Relaxed structures from a DFT study of the reaction N-H* + Zr(NMe2)4 → N-Zr(NMe2)3* + HNMe2 (first ligand exchange) on α-cristobalite SiO2(101) with 4.9 NH2 per nm²

They can include metastable forms and reference structures, such as a clean host or a free molecule. Learned potentials proposed many of the starting structures, and made any amorphous part.

A slab (C8H48N12O56Si32Zr), relaxed in r2SCAN+rVV10 with the first 40 atoms held:
157
Lattice="12.8567 0 0 -2.0524 12.6918 0 0 0 27.5" pbc="T T F"
H 7.08 2.814 6
H 3.353 5.987 6
H -0.375 9.16 6
H 8.755 12.333 6
H 1.73 0.184 6.474
H 10.859 3.357 6.474
H 7.132 6.53 6.474
H 3.405 9.703 6.474
O 5.86 1.102 7.332
O 2.133 4.275 7.332
O 11.262 7.448 7.332
O 7.535 10.621 7.332
Si 6.589 2.542 7.355
Si 2.862 5.715 7.355
Si -0.866 8.888 7.355
Si 8.264 12.061 7.355
Si 2.254 0.295 7.843
O 9.267 0.518 7.773
Si 11.383 3.467 7.843
O 5.539 3.691 7.773
Si 7.656 6.64 7.843
O 1.812 6.864 7.773
Si 3.929 9.813 7.843
O 10.941 10.037 7.773
O 0 2.816 7.898
O 9.129 5.989 7.898
O 5.402 9.162 7.898
O 1.675 12.335 7.898
Si 5.232 0.017 8.345
O 2.383 1.84 8.29
Si 1.505 3.19 8.345
O 11.512 5.013 8.29
Si 10.634 6.363 8.345
O 7.785 8.186 8.29
Si 6.907 9.536 8.345
O 4.058 11.358 8.29
O 7.806 2.577 8.414
O 4.078 5.75 8.414
O 0.351 8.923 8.414
O 9.481 12.096 8.414
Si 5.377 4.894 8.849
Si 1.649 8.067 8.849
Si 10.775 11.236 8.847
Si 9.105 1.72 8.853
O 10.409 2.673 8.865
O 6.681 5.847 8.865
O 2.954 9.02 8.865
O -0.774 12.187 8.866
O 5.239 0.654 9.832
O 1.569 3.829 9.821
O 10.669 6.986 9.834
O 6.94 10.167 9.825
O 5.178 4.322 10.345
O 1.446 7.501 10.348
O 10.541 10.643 10.33
O 8.915 1.157 10.358
Si 4.665 0.375 11.313
O 0.236 2.102 11.261
Si 0.952 3.552 11.278
O 9.296 5.334 11.341
Si 10.077 6.75 11.313
O 5.584 8.5 11.34
Si 6.352 9.923 11.302
O 1.857 11.635 11.302
O -0.098 4.729 11.615
O 9.06 7.947 11.677
O 5.323 11.115 11.652
O 3.625 1.53 11.755
Si -1.712 10.81 11.82
Si 9.469 1.323 11.87
Si 5.739 4.483 11.853
Si 2.014 7.641 11.856
O -0.245 10.144 11.89
O 10.951 0.699 12.009
O 7.215 3.846 11.982
O 3.493 7.014 11.968
O -1.565 12.369 12.217
Si 12.492 1.052 12.344
O 9.568 2.869 12.33
O 5.847 6.03 12.312
O 2.107 9.186 12.339
O 5.871 0.406 12.387
O 2.127 3.613 12.388
Si 8.729 4.253 12.407
O 11.286 6.763 12.395
Si 5.01 7.414 12.397
O 7.56 9.963 12.372
Si 1.254 10.563 12.357
Si 3.419 2.734 12.822
O 4.738 3.678 12.834
Si -0.279 5.86 12.765
O 1.03 6.809 12.837
Si 8.857 9.094 12.812
Si 5.129 12.241 12.806
O 8.486 0.51 12.869
O 10.167 10.05 12.866
N -0.228 1.752 13.897
N 1.373 11.27 13.91
N 8.948 4.92 13.961
N 5.208 8.068 13.959
H 0.951 12.189 14.001
H 8.739 5.905 14.102
H 5.009 9.057 14.089
H -0.295 4.087 14.223
H 0.701 1.707 14.307
N -0.554 5.076 14.287
N 8.589 8.379 14.336
H -0.606 8.662 14.263
N 4.873 11.516 14.326
N 3.032 2.112 14.367
H 11.293 5.055 14.463
H 11.94 1.473 14.582
H 7.609 8.252 14.568
H 3.908 11.442 14.624
H 2.691 5.901 14.724
H 4.857 7.539 14.745
H 1.091 10.7 14.696
H 8.659 4.386 14.768
H 3.773 1.645 14.874
H 1.893 8.576 14.895
H 2.589 2.798 14.983
H 3.878 4.657 15.122
H 9.103 8.727 15.13
H 5.485 11.734 15.095
H 11.138 7.741 15.269
C -0.816 8.36 15.301
C 3.12 5.327 15.553
N 0.274 7.631 15.892
C 1.504 8.381 15.907
H -1.058 9.28 15.864
H 10.552 2.944 16.054
H 3.667 6.026 16.215
N 2.086 4.597 16.268
H 12.272 2.741 16.434
H 1.386 9.355 16.417
H 2.283 7.844 16.459
Zr 0.301 5.701 16.616
C 11.332 3.156 16.812
H 3.418 3.127 17.025
N 11.48 4.558 17.089
H 9.418 5.073 17.112
C 2.666 3.854 17.372
H 11.061 2.585 17.715
C 10.326 5.124 17.738
H 1.897 3.292 17.91
H 10.502 6.178 17.978
H 3.17 4.509 18.102
H 0.803 8.354 18.405
N 0.586 6.279 18.605
H 10.091 4.609 18.684
C 0.799 7.588 19.179
H 0.228 4.309 19.257
C 0.475 5.293 19.662
H 1.75 7.651 19.732
H 0.004 7.843 19.898
H 1.407 5.196 20.24
H -0.319 5.561 20.378

A slab (C8H48N12O56Si32Zr), relaxed in r2SCAN+rVV10 with the first 40 atoms held:
157
Lattice="12.8567 0 0 -2.0524 12.6918 0 0 0 27.5" pbc="T T F"
H 7.08 2.814 6
H 3.353 5.987 6
H -0.375 9.16 6
H 8.755 12.333 6
H 1.73 0.184 6.474
H 10.859 3.357 6.474
H 7.132 6.53 6.474
H 3.405 9.703 6.474
O 5.86 1.102 7.332
O 2.133 4.275 7.332
O 11.262 7.448 7.332
O 7.535 10.621 7.332
Si 6.589 2.542 7.355
Si 2.862 5.715 7.355
Si -0.866 8.888 7.355
Si 8.264 12.061 7.355
Si 2.254 0.295 7.843
O 9.267 0.518 7.773
Si 11.383 3.467 7.843
O 5.539 3.691 7.773
Si 7.656 6.64 7.843
O 1.812 6.864 7.773
Si 3.929 9.813 7.843
O 10.941 10.037 7.773
O 0 2.816 7.898
O 9.129 5.989 7.898
O 5.402 9.162 7.898
O 1.675 12.335 7.898
Si 5.232 0.017 8.345
O 2.383 1.84 8.29
Si 1.505 3.19 8.345
O 11.512 5.013 8.29
Si 10.634 6.363 8.345
O 7.785 8.186 8.29
Si 6.907 9.536 8.345
O 4.058 11.358 8.29
O 7.806 2.577 8.414
O 4.078 5.75 8.414
O 0.351 8.923 8.414
O 9.481 12.096 8.414
Si 5.376 4.894 8.848
Si 1.649 8.067 8.847
Si 10.776 11.237 8.849
Si 9.105 1.72 8.854
O 10.409 2.673 8.865
O 6.681 5.846 8.864
O 2.953 9.021 8.865
O -0.773 12.188 8.865
O 5.221 0.639 9.842
O 1.57 3.833 9.817
O 10.677 6.988 9.832
O 6.945 10.162 9.828
O 5.172 4.319 10.341
O 1.445 7.495 10.343
O 10.549 10.654 10.337
O 8.917 1.159 10.359
O 0.261 2.078 11.244
Si 4.665 0.371 11.333
Si 0.952 3.539 11.271
O 9.286 5.334 11.319
Si 10.07 6.748 11.304
O 5.559 8.506 11.328
Si 6.347 9.918 11.303
O 1.86 11.629 11.355
O -0.123 4.697 11.604
O 5.332 11.123 11.649
O 9.06 7.951 11.657
O 3.629 1.529 11.784
Si 5.737 4.488 11.847
Si -1.714 10.809 11.833
Si 9.472 1.33 11.871
Si 2.01 7.62 11.85
O -0.247 10.145 11.91
O 10.957 0.712 12.008
O 7.209 3.841 11.969
O 3.489 6.994 11.966
Si 12.498 1.059 12.347
O 9.565 2.877 12.327
O 5.855 6.037 12.294
O -1.572 12.364 12.254
O 5.882 0.412 12.394
O 2.126 3.62 12.38
Si 8.721 4.259 12.392
O 11.272 6.748 12.394
Si 5.004 7.412 12.388
O 2.097 9.156 12.355
O 7.543 9.937 12.387
Si 1.253 10.539 12.389
Si -0.3 5.832 12.749
Si 3.418 2.75 12.833
O 4.734 3.697 12.836
O 1.014 6.775 12.811
Si 8.852 9.079 12.811
Si 5.139 12.244 12.808
O 8.496 0.514 12.872
O 10.159 10.04 12.864
N -0.224 1.808 13.878
N 8.93 4.941 13.94
N 5.204 8.068 13.947
N 1.381 11.19 13.966
H -0.396 4.028 14.149
H 8.721 5.929 14.067
H 5.006 9.057 14.079
H 0.934 12.09 14.107
H 0.705 1.783 14.292
N -0.574 5.034 14.269
N 8.601 8.35 14.327
N 4.884 11.513 14.324
N 3.027 2.167 14.391
H 11.273 5.083 14.445
H 11.947 1.567 14.579
H 7.634 8.266 14.62
H 3.922 11.441 14.63
H 8.63 4.416 14.749
H 2.246 6.175 14.714
H 4.863 7.538 14.737
H 1.124 10.574 14.727
H 3.759 1.688 14.899
H 3.677 5.158 14.855
H 0.436 7.788 14.927
H -1.219 8.398 14.946
H 2.62 2.884 14.996
H 9.213 8.565 15.098
H 5.508 11.707 15.091
C 2.888 5.665 15.435
C -0.367 8.118 15.59
H 3.391 6.433 16.052
H -0.028 9.047 16.085
N 2.129 4.739 16.252
H 9.698 3.066 16.433
N -0.698 7.106 16.561
H 11.629 1.476 16.662
H 3.813 3.545 16.743
Zr 0.112 5.184 16.723
N 11.686 3.576 16.947
H 9.953 4.753 16.918
H 0.357 2.146 17.085
C 10.262 3.722 17.119
H 10.237 7.858 17.059
C 2.997 4.104 17.228
C 12.138 2.245 17.267
C 11.204 7.598 17.526
H 2.436 3.411 17.858
H 3.476 4.84 17.895
H -1.294 8.507 18.035
H 9.934 3.47 18.141
H 11.953 1.978 18.32
H 11.005 6.846 18.294
H 1.761 6.863 18.355
N 0.395 5.319 18.779
C 1.281 6.377 19.213
H 11.941 3.899 19.569
H 0.746 7.161 19.773
C -0.223 4.67 19.905
H 2.083 6.001 19.868
H -0.788 5.382 20.531
H 0.52 4.196 20.568

A slab (C8H48N12O56Si32Zr), relaxed in r2SCAN+rVV10 with the first 40 atoms held:
157
Lattice="12.8567 0 0 -2.0524 12.6918 0 0 0 27.5" pbc="T T F"
H 7.08 2.814 6
H 3.353 5.987 6
H -0.375 9.16 6
H 8.755 12.333 6
H 1.73 0.184 6.474
H 10.859 3.357 6.474
H 7.132 6.53 6.474
H 3.405 9.703 6.474
O 5.86 1.102 7.332
O 2.133 4.275 7.332
O 11.262 7.448 7.332
O 7.535 10.621 7.332
Si 6.589 2.542 7.355
Si 2.862 5.715 7.355
Si -0.866 8.888 7.355
Si 8.264 12.061 7.355
Si 2.254 0.295 7.843
O 9.267 0.518 7.773
Si 11.383 3.467 7.843
O 5.539 3.691 7.773
Si 7.656 6.64 7.843
O 1.812 6.864 7.773
Si 3.929 9.813 7.843
O 10.941 10.037 7.773
O 0 2.816 7.898
O 9.129 5.989 7.898
O 5.402 9.162 7.898
O 1.675 12.335 7.898
Si 5.232 0.017 8.345
O 2.383 1.84 8.29
Si 1.505 3.19 8.345
O 11.512 5.013 8.29
Si 10.634 6.363 8.345
O 7.785 8.186 8.29
Si 6.907 9.536 8.345
O 4.058 11.358 8.29
O 7.806 2.577 8.414
O 4.078 5.75 8.414
O 0.351 8.923 8.414
O 9.481 12.096 8.414
Si 1.651 8.068 8.847
Si 9.102 1.72 8.85
O 10.409 2.672 8.866
Si 5.377 4.892 8.852
O 6.681 5.846 8.865
O 2.954 9.021 8.865
Si 10.778 11.237 8.852
O -0.775 12.193 8.865
O 5.264 0.645 9.827
O 1.527 3.809 9.837
O 10.668 6.995 9.827
O 6.941 10.193 9.812
O 1.457 7.496 10.344
O 10.58 10.657 10.347
O 8.88 1.164 10.35
O 5.185 4.32 10.351
Si 4.658 0.425 11.301
Si 0.937 3.583 11.317
Si 10.068 6.779 11.305
O 5.577 8.525 11.297
Si 6.336 9.954 11.283
O 1.803 11.713 11.34
O 0.135 2.179 11.36
O 9.319 5.346 11.357
O 3.651 1.642 11.634
O 9.036 7.971 11.639
O 5.301 11.142 11.629
O -0.069 4.793 11.684
Si 2.037 7.687 11.841
O 10.928 0.661 11.937
Si 9.456 1.314 11.853
Si 5.753 4.497 11.857
Si -1.714 10.819 11.856
O 7.229 3.856 11.99
O 3.508 7.041 11.971
O -0.243 10.171 11.988
O 9.588 2.862 12.318
O 5.867 6.052 12.282
O 2.145 9.24 12.273
O -1.59 12.38 12.275
O 5.852 0.439 12.389
Si 12.442 1.043 12.375
O 2.13 3.606 12.408
Si 8.749 4.25 12.406
O 11.279 6.834 12.38
Si 5.035 7.439 12.37
O 7.538 9.99 12.357
Si 1.273 10.602 12.393
Si 3.453 2.751 12.804
Si -0.274 5.968 12.785
O 1.038 6.907 12.849
Si 8.823 9.102 12.793
Si 5.107 12.259 12.796
O 8.468 0.526 12.866
O 4.755 3.716 12.869
O 10.137 10.054 12.869
N 5.286 8.1 13.92
N -0.243 1.616 13.981
N 8.972 4.903 13.97
N 1.485 11.235 13.962
H 8.768 5.893 14.099
H 5.075 9.086 14.057
H 1.284 12.221 14.108
N 3.208 2.003 14.316
H 12.026 2.395 14.25
H 3.156 5.805 14.344
N 8.524 8.351 14.291
N 4.864 11.51 14.305
N -0.574 5.309 14.357
H -0.097 4.425 14.524
H 11.28 5.124 14.46
H 7.533 8.231 14.489
H 2.248 1.963 14.638
H 3.895 11.397 14.583
H 12.554 0.911 14.704
H 4.953 7.571 14.714
H 11.065 8.268 14.714
H 1.149 10.689 14.743
H 8.612 4.379 14.756
H -0.046 8.172 14.845
H 2.627 8.209 14.941
H 3.844 2.192 15.074
H 9.024 8.658 15.11
H 5.449 11.763 15.086
C 3.002 5.58 15.411
C -0.956 8.395 15.412
H 2.647 4.545 15.462
H -0.92 9.465 15.686
H 3.99 5.607 15.906
N 2.058 6.479 16.025
C 2.49 7.853 15.975
H 11.111 2.43 16.302
H 3.446 8.005 16.506
H 1.753 8.508 16.452
H 10.483 4.064 16.568
N -1.054 7.557 16.587
H 0.798 2.088 16.721
Zr 0.215 5.927 16.779
C 11.216 3.334 16.928
N -0.313 3.889 16.892
H 9.733 7.8 17.02
C 0.684 2.967 17.379
H 1.665 3.455 17.442
C 10.732 7.952 17.465
H 10.802 9.019 17.737
H 10.911 3.036 17.946
H 0.454 2.585 18.387
H 10.769 7.37 18.388
H 1.28 7.969 18.608
N 0.355 6.095 18.846
C 0.935 7.298 19.4
H -0.604 4.345 19.475
C -0.133 5.234 19.894
H 1.8 7.079 20.046
H 0.209 7.86 20.011
H -0.88 5.745 20.525
H 0.674 4.907 20.57

A slab (C8H48N12O56Si32Zr), relaxed in r2SCAN+rVV10 with the first 40 atoms held:
157
Lattice="12.8567 0 0 -2.0524 12.6918 0 0 0 27.5" pbc="T T F"
H 7.08 2.814 6
H 3.353 5.987 6
H -0.375 9.16 6
H 8.755 12.333 6
H 1.73 0.184 6.474
H 10.859 3.357 6.474
H 7.132 6.53 6.474
H 3.405 9.703 6.474
O 5.86 1.102 7.332
O 2.133 4.275 7.332
O 11.262 7.448 7.332
O 7.535 10.621 7.332
Si 6.589 2.542 7.355
Si 2.862 5.715 7.355
Si -0.866 8.888 7.355
Si 8.264 12.061 7.355
Si 2.254 0.294 7.843
O 9.266 0.518 7.774
Si 11.383 3.467 7.843
O 5.539 3.691 7.774
Si 7.656 6.64 7.843
O 1.812 6.864 7.774
Si 3.929 9.813 7.843
O 10.942 10.037 7.774
O 0 2.816 7.898
O 9.129 5.989 7.898
O 5.402 9.162 7.898
O 1.675 12.335 7.898
Si 5.232 0.017 8.345
O 2.383 1.84 8.29
Si 1.505 3.19 8.345
O 11.512 5.013 8.29
Si 10.634 6.363 8.345
O 7.785 8.186 8.29
Si 6.907 9.536 8.345
O 4.058 11.358 8.29
O 7.806 2.577 8.414
O 4.078 5.75 8.414
O 0.351 8.923 8.414
O 9.48 12.096 8.414
Si 9.101 1.719 8.848
Si 1.65 8.068 8.847
Si 10.779 11.239 8.848
O 10.409 2.67 8.867
Si 5.377 4.892 8.853
O 6.681 5.846 8.865
O 2.954 9.019 8.865
O -0.775 12.195 8.865
O 5.267 0.659 9.822
O 1.517 3.812 9.837
O 10.684 6.999 9.822
O 6.948 10.146 9.839
O 8.873 1.146 10.34
O 1.448 7.5 10.345
O 10.581 10.664 10.342
O 5.182 4.326 10.354
Si 4.665 0.417 11.295
Si 0.929 3.582 11.317
O 9.291 5.349 11.308
Si 10.051 6.778 11.282
O 5.545 8.514 11.348
Si 6.342 9.921 11.317
O 1.829 11.693 11.306
O 0.131 2.175 11.36
O 9.036 7.984 11.6
O 5.334 11.138 11.645
O 3.642 1.614 11.651
O -0.086 4.785 11.692
Si 9.457 1.305 11.837
Si 2.02 7.681 11.846
Si -1.707 10.822 11.847
O 10.927 0.646 11.919
Si 5.747 4.493 11.863
O 7.225 3.856 11.985
O 3.476 7.008 11.984
O -0.233 10.182 11.973
O 9.598 2.861 12.271
O 5.845 6.043 12.31
O 2.139 9.23 12.289
O -1.591 12.38 12.283
O 5.862 0.43 12.379
Si 12.434 1.039 12.37
O 2.128 3.6 12.4
Si 8.754 4.245 12.367
O 11.24 6.822 12.382
Si 4.994 7.42 12.408
O 7.52 9.924 12.429
Si 1.285 10.607 12.378
Si 3.446 2.741 12.805
Si -0.308 5.968 12.781
O 0.997 6.915 12.846
Si 8.846 9.07 12.803
O 10.147 10.043 12.846
Si 5.118 12.26 12.801
O 8.474 0.537 12.868
O 4.754 3.696 12.865
N 9.034 4.885 13.921
N 1.499 11.28 13.928
N 12.573 1.629 13.976
N 5.179 8.069 13.97
H 1.308 12.271 14.049
H 8.802 5.862 14.085
H 5.003 9.062 14.1
H 11.985 2.423 14.199
N 3.196 2.016 14.327
N 8.662 8.308 14.301
N 4.864 11.53 14.316
H 11.273 4.971 14.383
N -0.624 5.334 14.36
H 2.235 1.982 14.644
H 0.024 4.595 14.629
H 3.895 11.441 14.6
H 12.458 0.936 14.705
H 8.788 4.333 14.729
H 7.745 8.236 14.716
H 1.157 10.763 14.726
H 4.822 7.545 14.756
H -1.083 9.381 14.764
H 0.209 8.185 14.872
H 9.428 8.182 14.948
H 1.93 6.428 15.01
H 3.822 2.24 15.084
H 5.466 11.757 15.091
H 2.775 4.89 15.213
C -0.473 8.798 15.47
C 2.314 5.733 15.758
H 0.139 9.519 16.046
H 10.326 2.667 16.192
H 3.131 6.242 16.3
N -1.278 7.984 16.355
H 10.057 9.441 16.628
H 11.995 2.967 16.718
N 1.273 5.299 16.66
H 8.595 4.43 16.765
Zr -0.682 6.038 16.857
C 10.946 3.17 16.956
N 10.701 4.591 17.001
H 2.245 3.513 17.247
C 10.755 8.816 17.208
C 9.353 4.898 17.414
H 9.177 5.978 17.392
C 1.801 4.425 17.683
H -1.493 9.506 17.816
H 10.723 2.677 17.916
H 10.171 8.205 17.899
H 2.589 4.911 18.281
H 1.015 4.111 18.376
H 9.143 4.547 18.436
H 0.58 8.028 18.53
N -0.627 6.348 18.909
C 0.21 7.433 19.373
H 11.155 4.715 19.646
H 1.088 7.068 19.929
C 11.756 5.549 20.01
H -0.335 8.118 20.042
H -0.268 5.131 20.602
H 11.139 6.135 20.711

A slab (H24N8O56Si32), relaxed in r2SCAN+rVV10 with the first 40 atoms held:
120
Lattice="12.8567 0 0 -2.0524 12.6918 0 0 0 27.5" pbc="T T F"
H 7.08 2.814 6
H 3.353 5.987 6
H -0.375 9.16 6
H 8.755 12.333 6
H 1.73 0.184 6.474
H 10.859 3.357 6.474
H 7.132 6.53 6.474
H 3.405 9.703 6.474
O 5.86 1.102 7.332
O 2.133 4.275 7.332
O 11.262 7.448 7.332
O 7.535 10.621 7.332
Si 6.589 2.542 7.355
Si 2.862 5.715 7.355
Si -0.866 8.888 7.355
Si 8.264 12.061 7.355
Si 2.254 0.294 7.843
O 9.266 0.518 7.774
Si 11.383 3.467 7.843
O 5.539 3.691 7.774
Si 7.656 6.64 7.843
O 1.812 6.864 7.774
Si 3.929 9.813 7.843
O 10.942 10.037 7.774
O 0 2.816 7.898
O 9.129 5.989 7.898
O 5.402 9.162 7.898
O 1.675 12.335 7.898
Si 5.232 0.017 8.345
O 2.383 1.84 8.29
Si 1.505 3.19 8.345
O 11.512 5.013 8.29
Si 10.634 6.363 8.345
O 7.785 8.186 8.29
Si 6.907 9.536 8.345
O 4.058 11.358 8.29
O 7.806 2.577 8.414
O 4.078 5.75 8.414
O 0.351 8.923 8.414
O 9.48 12.096 8.414
Si 5.376 4.895 8.845
Si 10.776 11.236 8.845
Si 9.106 1.719 8.856
O 10.409 2.674 8.865
O 6.682 5.846 8.866
Si 1.648 8.065 8.852
O 2.953 9.02 8.865
O -0.774 12.188 8.866
O 5.254 0.644 9.835
O 1.554 3.811 9.834
O 10.67 7 9.824
O 6.944 10.173 9.824
O 5.158 4.326 10.338
O 1.446 7.499 10.349
O 10.545 10.637 10.326
O 8.927 1.161 10.364
Si 4.664 0.388 11.31
O 0.204 2.144 11.328
Si 0.939 3.584 11.307
O 9.297 5.364 11.343
Si 10.074 6.783 11.303
O 5.55 8.533 11.324
Si 6.342 9.943 11.297
O 1.832 11.664 11.327
O -0.075 4.786 11.64
O 9.049 7.985 11.635
O 5.326 11.151 11.638
O 3.643 1.576 11.708
Si 5.739 4.512 11.834
Si -1.716 10.817 11.815
Si 9.465 1.347 11.881
O 7.207 3.857 11.94
Si 2.005 7.643 11.861
O -0.249 10.151 11.905
O 3.485 7.01 11.971
O 10.94 0.714 12.058
O -1.568 12.38 12.194
O 9.556 2.897 12.323
O 5.861 6.062 12.274
O 2.125 9.198 12.314
O 5.852 0.419 12.405
Si 12.486 1.057 12.384
O 2.126 3.615 12.418
Si 8.712 4.278 12.391
O 11.275 6.827 12.381
Si 5 7.432 12.377
O 7.533 9.965 12.388
Si 1.253 10.558 12.36
Si 3.443 2.757 12.795
O 4.735 3.734 12.838
Si -0.31 5.908 12.803
Si 8.847 9.105 12.795
Si 5.123 12.263 12.803
O 8.467 0.546 12.878
O 1.013 6.855 12.859
O 10.152 10.07 12.86
N 8.858 4.951 13.948
N 5.207 8.085 13.941
N 1.381 11.213 13.941
N -0.206 1.676 13.969
H 8.676 5.944 14.061
H 5.014 9.076 14.063
H 0.906 12.099 14.077
H 0.741 1.657 14.335
N 3.159 2.037 14.332
N -0.651 5.22 14.316
N 8.596 8.371 14.31
N 4.872 11.521 14.317
H -0.258 4.299 14.475
H 11.207 5.159 14.487
H 7.631 8.292 14.606
H 3.908 11.437 14.614
H 12.008 1.325 14.664
H 3.93 1.473 14.672
H 8.501 4.437 14.74
H 4.835 7.566 14.723
H 1.126 10.59 14.695
H 2.903 2.687 15.064
H 9.218 8.567 15.077
H 5.489 11.722 15.086

A slab (C6H41N11O56Si32Zr), relaxed in r2SCAN+rVV10 with the first 40 atoms held:
147
Lattice="12.8567 0 0 -2.0524 12.6918 0 0 0 27.5" pbc="T T F"
H 7.08 2.814 6
H 3.353 5.987 6
H -0.375 9.16 6
H 8.755 12.333 6
H 1.73 0.184 6.474
H 10.859 3.357 6.474
H 7.132 6.53 6.474
H 3.405 9.703 6.474
O 5.86 1.102 7.332
O 2.133 4.275 7.332
O 11.262 7.448 7.332
O 7.535 10.621 7.332
Si 6.589 2.542 7.355
Si 2.862 5.715 7.355
Si -0.866 8.888 7.355
Si 8.264 12.061 7.355
Si 2.254 0.295 7.843
O 9.267 0.518 7.773
Si 11.383 3.467 7.843
O 5.539 3.691 7.773
Si 7.656 6.64 7.843
O 1.812 6.864 7.773
Si 3.929 9.813 7.843
O 10.941 10.037 7.773
O 0 2.816 7.898
O 9.129 5.989 7.898
O 5.402 9.162 7.898
O 1.675 12.335 7.898
Si 5.232 0.017 8.345
O 2.383 1.84 8.29
Si 1.505 3.19 8.345
O 11.512 5.013 8.29
Si 10.634 6.363 8.345
O 7.785 8.186 8.29
Si 6.907 9.536 8.345
O 4.058 11.358 8.29
O 7.806 2.577 8.414
O 4.078 5.75 8.414
O 0.351 8.923 8.414
O 9.481 12.096 8.414
Si 5.376 4.894 8.843
Si 10.777 11.239 8.839
Si 9.107 1.722 8.859
O 10.414 2.67 8.862
O 6.68 5.847 8.866
Si 1.648 8.064 8.854
O 2.952 9.02 8.866
O -0.772 12.189 8.867
O 5.249 0.627 9.842
O 1.545 3.822 9.833
O 10.676 7.022 9.812
O 6.94 10.143 9.84
O 5.147 4.315 10.33
O 10.539 10.643 10.318
O 8.933 1.178 10.374
O 1.455 7.493 10.357
O 9.364 5.23 11.183
Si 4.681 0.345 11.322
O 0.275 2.049 11.272
Si 0.955 3.515 11.299
Si 10.049 6.687 11.257
O 5.526 8.507 11.346
Si 6.351 9.9 11.319
O 1.872 11.607 11.341
O 8.99 7.846 11.64
O 3.638 1.51 11.735
O -0.134 4.647 11.683
O 5.364 11.122 11.684
Si 5.747 4.476 11.82
Si -1.715 10.78 11.805
Si 9.482 1.366 11.89
O 7.223 3.847 11.901
Si 1.996 7.609 11.878
O -0.243 10.126 11.871
O 10.955 0.713 12.045
O 3.473 6.98 12.018
O 9.597 2.908 12.347
O 5.851 6.024 12.284
O 11.259 6.749 12.337
O -1.587 12.324 12.262
O 5.878 0.392 12.405
Si 12.503 1.031 12.368
O 2.145 3.58 12.4
Si 8.724 4.289 12.367
Si 5 7.397 12.402
O 2.095 9.149 12.376
O 7.553 9.875 12.403
Si 1.247 10.527 12.375
Si 3.457 2.715 12.798
O 4.752 3.685 12.823
Si -0.331 5.836 12.762
O 0.983 6.782 12.844
Si 8.869 9.001 12.768
O 10.163 9.974 12.807
Si 5.158 12.258 12.826
O 8.491 0.551 12.882
N 8.748 5.088 13.846
N -0.178 1.758 13.907
H 7.81 5.456 14.014
N 5.252 8.025 13.966
N 1.332 11.193 13.951
H 5.111 9.017 14.127
H 0.823 12.06 14.082
H 0.778 1.775 14.253
N 3.16 2.021 14.342
H -0.642 4.106 14.272
N -0.737 5.123 14.287
N 8.784 8.264 14.32
H -1.245 8.423 14.252
N 4.926 11.54 14.355
H 12.066 1.425 14.639
H 7.844 7.958 14.559
H 3.964 11.424 14.648
H 3.888 1.387 14.654
H 1.098 10.563 14.708
H 4.956 7.491 14.769
H 10.322 2.993 14.965
H 2.989 2.682 15.089
H -0.237 5.482 15.093
H 9.115 8.852 15.076
H 5.508 11.832 15.124
H 0.17 8.257 15.302
C -0.923 8.422 15.293
Zr 9.852 5.94 15.485
H -1.09 9.44 15.691
C 10.245 2.932 16.052
N 11.233 7.424 16.063
H 9.351 2.326 16.279
H 11.115 2.368 16.434
H 7.374 4.638 16.491
N 10.159 4.245 16.648
H 6.223 5.985 16.575
N 8.271 6.522 16.714
C 7.183 5.603 16.966
H 7.167 8.314 17.005
H 8.923 8.432 17.267
C -1.165 7.424 17.435
C 8.056 7.778 17.386
H -0.091 7.186 17.518
H -1.308 8.407 17.913
H 7.036 5.427 18.044
H 11.148 6.688 18.033
C 9.995 4.138 18.078
H 9.154 3.475 18.338
H 9.789 5.114 18.52
H 7.894 7.638 18.468
H 10.89 3.721 18.567
